Relaxed structures: P63/mmc TaS2(0001) on R-3m CuCrO2(11-20)

6 cells of TaS2(0001) on 2 of CuCrO2(11-20), with [1-210] along [2-201]; the film is strained by +1.6% and −0.5% in the plane and −0.6% along its normal. The learned potential PET-MAD placed the film on the substrate, for up to three pairs of terminations. DFT then relaxed up to 6 Å on each side of the interface, with the rest of the substrate held and the rest of the film rigid, and the same atoms of each slab alone.

The interface (26 Cr, 26 Cu, 52 O, 24 S and 12 Ta atoms), relaxed in r2SCAN+rVV10:
140
Lattice="-3.417 5.7314 0 -6.7012 -5.7314 0 0 0 43.2" pbc="T T F"
O -7.397 -1.863 6.953
O -2.338 -1.863 6.953
O -7.774 1.85 6.958
O -2.715 1.85 6.958
Cr -5.879 -2.873 7.148
Cu -7.585 -0.007 7.09
Cu -2.526 -0.007 7.09
Cr -4.237 2.858 7.148
Cr -6.767 2.863 8.339
Cr -1.708 2.863 8.339
O -6.774 -3.905 8.501
O -4.984 -1.834 8.498
O -5.132 1.826 8.501
O -3.342 3.898 8.498
Cu -5.063 -0.004 8.572
Cu -0.004 -0.004 8.572
O -7.554 -1.86 9.928
O -2.495 -1.86 9.928
Cu -7.582 -0.002 9.943
Cu -2.523 -0.002 9.943
O -7.62 1.856 9.931
O -2.561 1.856 9.931
Cr -5.88 -2.868 9.982
Cr -4.238 2.864 9.982
O -6.723 -3.883 11.443
Cr -3.351 -2.865 11.4
O -5.036 -1.85 11.442
Cu -5.059 -0.001 11.443
O -5.081 1.848 11.443
Cr -1.709 2.867 11.4
O -3.394 3.882 11.442
Cu -3.417 5.731 11.443
Cr -5.88 -2.866 12.906
O -7.58 -1.839 12.906
O -2.521 -1.839 12.906
Cu -7.589 0 12.906
Cu -2.53 0 12.906
O -7.597 1.839 12.906
O -2.538 1.839 12.906
Cr -4.238 2.866 12.906
O -6.71 -3.892 14.39
Cr -3.351 -2.866 14.39
O -5.051 -1.839 14.39
Cu -5.059 0 14.39
Cu 0 0 14.39
O -5.067 1.839 14.39
Cr -1.709 2.866 14.39
O -3.409 3.892 14.39
Cr -5.88 -2.866 15.875
O -7.58 -1.839 15.875
O -2.521 -1.839 15.875
Cu -7.589 0 15.875
Cu -2.53 0 15.875
O -7.597 1.839 15.875
O -2.538 1.839 15.875
Cr -4.238 2.866 15.875
O -6.71 -3.892 17.36
Cr -3.351 -2.866 17.36
O -5.051 -1.839 17.36
Cu -5.059 0 17.36
Cu 0 0 17.36
O -5.067 1.839 17.36
Cr -1.709 2.866 17.36
O -3.409 3.892 17.36
Cr -5.88 -2.866 18.844
O -7.58 -1.839 18.844
O -2.521 -1.839 18.844
Cu -7.589 0 18.844
Cu -2.53 0 18.844
O -7.597 1.839 18.844
O -2.538 1.839 18.844
Cr -4.238 2.866 18.844
O -6.707 -3.889 20.331
Cr -3.35 -2.866 20.33
O -5.053 -1.838 20.33
Cu -5.059 0 20.336
Cu 0 0 20.341
O -5.065 1.839 20.332
Cr -1.709 2.866 20.339
O -3.412 3.89 20.331
Cr -5.88 -2.862 21.805
O -7.585 -1.852 21.813
O -2.527 -1.845 21.791
Cu -7.591 -0.003 21.815
Cu -2.527 0.005 21.815
O -7.592 1.845 21.792
O -2.534 1.854 21.813
Cr -4.237 2.865 21.807
Cu -0.002 0.002 23.233
O -6.717 -3.897 23.291
Cr -3.35 -2.866 23.333
O -5.052 -1.853 23.331
Cu -5.056 0.001 23.307
O -5.066 1.856 23.334
O -3.399 3.902 23.294
Cr -8.41 -2.863 23.38
O -2.464 -1.74 24.532
O -7.648 1.744 24.541
O -7.452 -1.866 24.617
Cu -2.618 0.056 24.615
O -2.667 1.864 24.614
Cr -5.827 -2.946 24.727
Cu -7.489 -0.055 24.661
Cr -4.29 2.948 24.731
S -0.052 -0.003 27.018
S -5.148 -2.828 27.111
S -6.787 -0.011 27.093
S -3.409 -0.023 27.078
S -5.07 2.788 27.082
S -1.741 2.818 27.149
Ta -3.364 -1.903 28.615
Ta -8.499 0.872 28.622
Ta -3.402 3.851 28.633
Ta -6.849 -1.879 28.688
Ta -5.096 0.883 28.652
Ta -1.727 0.885 28.657
S -5.076 -2.881 30.114
S -5.105 2.84 30.134
S -6.797 0.025 30.216
S -3.418 -0.042 30.201
S -0.033 -0.006 30.197
S -1.777 2.817 30.213
S -6.765 -3.811 33.158
S -8.473 -0.945 33.158
S -5.101 -0.945 33.158
S -1.728 -0.945 33.158
S -6.809 1.921 33.158
S -3.436 1.921 33.158
Ta -6.784 -1.895 34.698
Ta -3.412 -1.895 34.698
Ta -8.493 0.971 34.698
Ta -5.12 0.971 34.698
Ta -1.747 0.971 34.698
Ta -3.456 3.836 34.698
S -6.766 -3.812 36.253
S -8.475 -0.947 36.253
S -5.102 -0.947 36.253
S -1.729 -0.947 36.253
S -6.81 1.919 36.253
S -3.438 1.919 36.253

The strained slab of P63/mmc TaS2(0001) alone (24 S and 12 Ta atoms), relaxed in r2SCAN+rVV10:
36
Lattice="-3.417 5.7314 0 -6.7012 -5.7314 0 0 0 22.4" pbc="T T F"
S -5.083 -2.875 6.615
S -6.792 -0.009 6.616
S -3.418 -0.009 6.615
S -0.046 -0.009 6.616
S -5.128 2.856 6.617
S -1.754 2.857 6.617
Ta -6.763 -1.933 8.168
Ta -3.394 -1.933 8.168
Ta -8.475 0.932 8.168
Ta -5.101 0.93 8.168
Ta -1.728 0.932 8.168
Ta -3.437 3.797 8.168
S -5.084 -2.877 9.712
S -6.793 -0.011 9.711
S -3.419 -0.011 9.712
S -0.047 -0.011 9.711
S -5.128 2.854 9.71
S -1.755 2.855 9.711
S -6.79 -3.824 12.687
S -8.499 -0.959 12.687
S -5.126 -0.959 12.687
S -1.753 -0.959 12.687
S -6.835 1.907 12.687
S -3.462 1.907 12.687
Ta -6.81 -1.909 14.226
Ta -3.437 -1.909 14.226
Ta -8.519 0.957 14.226
Ta -5.146 0.957 14.226
Ta -1.773 0.957 14.226
Ta -3.482 3.823 14.226
S -6.792 -3.826 15.781
S -8.5 -0.96 15.781
S -5.127 -0.96 15.781
S -1.755 -0.96 15.781
S -6.836 1.906 15.781
S -3.463 1.906 15.781
